Relaxed structures from a DFT study of CH3C(CH2)(CH3)N adsorbed on Si-terminated TaSi2(10-12)

They can include metastable forms and reference structures, such as a clean host or a free molecule. Learned potentials proposed many of the starting structures, and made any amorphous part.

A slab (C4H8NSi60Ta27), relaxed in rev-vdW-DF2 with the first 45 atoms held:
100
Lattice="14.3049 0 0 -4.6427 10.6756 0 0 0 25" pbc="T T F"
Si 10.787 1.638 6
Si 6.519 2.264 6.038
Si -0.298 5.197 6
Si 9.74 5.822 6.038
Si 2.923 8.755 6
Si -1.344 9.381 6.038
Si 13.721 0.529 6.488
Si 2.636 4.087 6.488
Si 5.857 7.646 6.488
Ta 8.317 0.564 6.88
Si 4.068 1.101 6.86
Ta 11.538 4.123 6.88
Si 7.289 4.66 6.86
Ta 0.454 7.681 6.88
Si 10.509 8.218 6.86
Ta 0.257 3.004 7.31
Ta 3.478 6.563 7.31
Ta 6.698 10.121 7.31
Ta 1.67 0.107 7.74
Ta 4.891 3.665 7.74
Ta 8.112 7.224 7.74
Si 9.069 3.049 7.759
Si -2.015 6.607 7.759
Si 1.205 10.166 7.759
Si 12.182 1.921 8.132
Si 1.098 5.48 8.132
Si 4.319 9.038 8.132
Si 6.761 2.045 8.581
Si 2.493 2.671 8.62
Si 9.981 5.604 8.581
Si 5.714 6.229 8.62
Si -1.103 9.162 8.581
Si 8.935 9.788 8.62
Si 9.695 0.936 9.069
Si -1.389 4.494 9.069
Si 1.831 8.053 9.069
Si 0.042 1.508 9.442
Si 3.263 5.067 9.442
Si 6.483 8.625 9.442
Ta 4.291 0.971 9.461
Ta 7.512 4.53 9.461
Ta 10.733 8.088 9.461
Ta 10.536 3.411 9.891
Ta -0.548 6.97 9.891
Ta 2.672 10.528 9.891
Ta 11.944 0.509 10.298
Si 5.049 3.443 10.311
Ta 0.868 4.072 10.292
Si 8.258 6.994 10.304
Ta 4.083 7.63 10.299
Si -2.803 10.56 10.35
Si 8.18 2.329 10.698
Si 11.404 5.878 10.689
Si 0.329 9.436 10.683
Si 2.731 2.476 11.243
Si 12.798 3.062 11.166
Si 1.685 6.637 11.168
Si 9.156 9.571 11.197
Si 4.918 10.199 11.173
Si 5.923 6.016 11.254
Si 5.647 1.358 11.713
Si 8.866 4.903 11.718
Si -2.194 8.441 11.663
Ta 3.508 4.976 12.023
Ta 6.731 8.521 12.027
Ta 0.323 1.367 12.089
Si 10.403 1.928 12.2
Si -0.698 5.494 12.219
Si 2.54 9.045 12.202
Ta 6.538 3.787 12.388
Ta 9.755 7.32 12.358
Ta 3.286 0.255 12.459
Ta 7.913 0.917 12.84
Ta 11.142 4.462 12.822
Ta 0.041 8.05 12.836
Si 12.258 0.234 12.922
Si 1.1 3.856 12.914
Si 4.34 7.391 12.937
Si 7.377 6.209 13.234
Si 4.198 2.684 13.256
Si 12.743 2.628 13.578
Si 8.868 3.31 13.619
Si 1.697 6.232 13.577
Si -2.249 6.884 13.618
Si 9.877 9.633 13.602
Si 4.92 9.784 13.573
Si 1.011 10.439 13.613
N 1.55 0.25 13.669
C 1.404 0.338 15.222
H 0.419 2.279 15.384
H 2.206 2.344 15.449
C 9.765 10.189 15.43
H -1.936 9.279 15.498
H 13.532 0.124 15.688
H 3.522 0.175 15.704
C 1.317 1.761 15.746
C -2.058 10.303 15.883
H 9.868 9.373 16.158
H 1.275 1.737 16.846
H -2.229 10.25 16.969

A slab (C4H8NSi60Ta27), relaxed in rev-vdW-DF2 with the first 45 atoms held:
100
Lattice="14.3049 0 0 -4.6427 10.6756 0 0 0 25" pbc="T T F"
Si 10.787 1.638 6
Si 6.519 2.264 6.038
Si -0.298 5.197 6
Si 9.74 5.822 6.038
Si 2.923 8.755 6
Si -1.344 9.381 6.038
Si 13.721 0.529 6.488
Si 2.636 4.087 6.488
Si 5.857 7.646 6.488
Ta 8.317 0.564 6.88
Si 4.068 1.101 6.86
Ta 11.538 4.123 6.88
Si 7.289 4.66 6.86
Ta 0.454 7.681 6.88
Si 10.509 8.218 6.86
Ta 0.257 3.004 7.31
Ta 3.478 6.563 7.31
Ta 6.698 10.121 7.31
Ta 1.67 0.107 7.74
Ta 4.891 3.665 7.74
Ta 8.112 7.224 7.74
Si 9.069 3.049 7.759
Si -2.015 6.607 7.759
Si 1.205 10.166 7.759
Si 12.182 1.921 8.132
Si 1.098 5.48 8.132
Si 4.319 9.038 8.132
Si 6.761 2.045 8.581
Si 2.493 2.671 8.62
Si 9.981 5.604 8.581
Si 5.714 6.229 8.62
Si -1.103 9.162 8.581
Si 8.935 9.788 8.62
Si 9.695 0.936 9.069
Si -1.389 4.494 9.069
Si 1.831 8.053 9.069
Si 0.042 1.508 9.442
Si 3.263 5.067 9.442
Si 6.483 8.625 9.442
Ta 4.291 0.971 9.461
Ta 7.512 4.53 9.461
Ta 10.733 8.088 9.461
Ta 10.536 3.411 9.891
Ta -0.548 6.97 9.891
Ta 2.672 10.528 9.891
Ta 11.963 0.523 10.315
Si 5.045 3.444 10.31
Ta 0.868 4.075 10.297
Si 8.257 6.995 10.305
Ta 4.083 7.637 10.305
Si -2.813 10.589 10.31
Si 8.17 2.324 10.693
Si 11.403 5.875 10.677
Si 0.315 9.439 10.693
Si 12.763 3.072 11.191
Si 1.691 6.644 11.171
Si 4.91 10.207 11.178
Si 2.692 2.454 11.25
Si 5.908 6.013 11.266
Si 9.131 9.573 11.326
Si 5.642 1.372 11.717
Si 8.851 4.905 11.722
Si -2.217 8.453 11.723
Ta 0.275 1.411 12.01
Ta 3.486 4.958 12.035
Ta 6.719 8.52 12.021
Si 10.359 1.971 12.226
Si -0.709 5.538 12.166
Si 2.524 9.05 12.197
Ta 9.766 7.306 12.342
Ta 3.336 0.221 12.377
Ta 6.531 3.788 12.391
Ta 7.9 0.923 12.837
Ta 11.129 4.494 12.819
Ta 0.034 8.049 12.848
Si 11.963 0.276 12.948
Si 1.04 3.9 12.933
Si 4.335 7.388 12.944
Si 4.117 2.655 13.246
Si 7.38 6.229 13.24
Si -3.643 9.848 13.255
Si -1.271 2.967 13.644
Si 8.85 3.333 13.649
Si 1.687 6.246 13.581
Si -2.245 6.879 13.636
Si 4.876 9.749 13.592
Si 1 10.444 13.615
N 13.279 1.147 13.883
H 8.999 9.088 14.971
C 9.77 9.876 14.967
C 13.775 0.582 15.216
H 1.403 1.61 15.181
H 7.163 10.471 15.746
C 0.51 1.529 15.818
H -3.817 9.631 15.766
H 0.094 2.541 15.969
C 12.57 0.472 16.158
H 12.109 1.46 16.32
H 0.818 1.147 16.802
H 12.887 0.071 17.131

A slab (C4H8NSi60Ta27), relaxed in rev-vdW-DF2 with the first 45 atoms held:
100
Lattice="14.3049 0 0 -4.6427 10.6756 0 0 0 25" pbc="T T F"
Si 10.787 1.638 6
Si 6.519 2.264 6.038
Si -0.298 5.197 6
Si 9.74 5.822 6.038
Si 2.923 8.755 6
Si -1.344 9.381 6.038
Si 13.721 0.529 6.488
Si 2.636 4.087 6.488
Si 5.857 7.646 6.488
Ta 8.317 0.564 6.88
Si 4.068 1.101 6.86
Ta 11.538 4.123 6.88
Si 7.289 4.66 6.86
Ta 0.454 7.681 6.88
Si 10.509 8.218 6.86
Ta 0.257 3.004 7.31
Ta 3.478 6.563 7.31
Ta 6.698 10.121 7.31
Ta 1.67 0.107 7.74
Ta 4.891 3.665 7.74
Ta 8.112 7.224 7.74
Si 9.069 3.049 7.759
Si -2.015 6.607 7.759
Si 1.205 10.166 7.759
Si 12.182 1.921 8.132
Si 1.098 5.48 8.132
Si 4.319 9.038 8.132
Si 6.761 2.045 8.581
Si 2.493 2.671 8.62
Si 9.981 5.604 8.581
Si 5.714 6.229 8.62
Si -1.103 9.162 8.581
Si 8.935 9.788 8.62
Si 9.695 0.936 9.069
Si -1.389 4.494 9.069
Si 1.831 8.053 9.069
Si 0.042 1.508 9.442
Si 3.263 5.067 9.442
Si 6.483 8.625 9.442
Ta 4.291 0.971 9.461
Ta 7.512 4.53 9.461
Ta 10.733 8.088 9.461
Ta 10.536 3.411 9.891
Ta -0.548 6.97 9.891
Ta 2.672 10.528 9.891
Ta 11.95 0.51 10.291
Si 5.042 3.443 10.314
Ta 0.866 4.073 10.293
Si 8.267 6.994 10.327
Ta 4.093 7.632 10.337
Si -2.798 10.571 10.316
Si 8.178 2.32 10.687
Si 11.419 5.873 10.677
Si 0.31 9.447 10.704
Si 12.768 3.08 11.159
Si 5.973 6.01 11.178
Si 1.705 6.65 11.176
Si 9.165 9.586 11.211
Si 4.925 10.189 11.172
Si 2.705 2.458 11.254
Si 5.632 1.361 11.726
Si 8.886 4.882 11.663
Si -2.243 8.485 11.78
Ta 0.277 1.43 12.011
Ta 3.496 4.958 12.025
Ta 6.782 8.519 12.06
Si 10.387 1.924 12.212
Si -0.662 5.473 12.17
Si 2.527 9.055 12.176
Ta 3.308 0.232 12.411
Ta 6.552 3.776 12.384
Ta 9.732 7.343 12.404
Ta 7.913 0.906 12.814
Ta 11.13 4.481 12.83
Ta 0.049 8.031 12.847
Si 12.194 0.314 12.905
Si 1.122 3.843 12.932
Si 4.494 7.288 13.045
Si -3.78 9.866 13.231
Si 4.124 2.663 13.257
Si 6.718 6.145 13.493
Si 12.805 2.692 13.572
Si 8.871 3.302 13.62
Si 1.72 6.231 13.576
Si -2.156 6.784 13.588
Si 4.785 9.675 13.573
Si 1.003 10.426 13.612
N 8.008 7.435 13.657
C 9.766 8.924 14.823
C 8.503 7.957 14.994
H 7.101 9.623 15.23
H -3.669 8.475 15.329
H 9.695 6.152 15.379
H 9.533 9.84 15.398
C 7.394 8.698 15.744
H 6.505 8.054 15.845
C 8.921 6.762 15.867
H 8.052 6.115 16.068
H 9.312 7.117 16.832
H 7.745 8.958 16.754
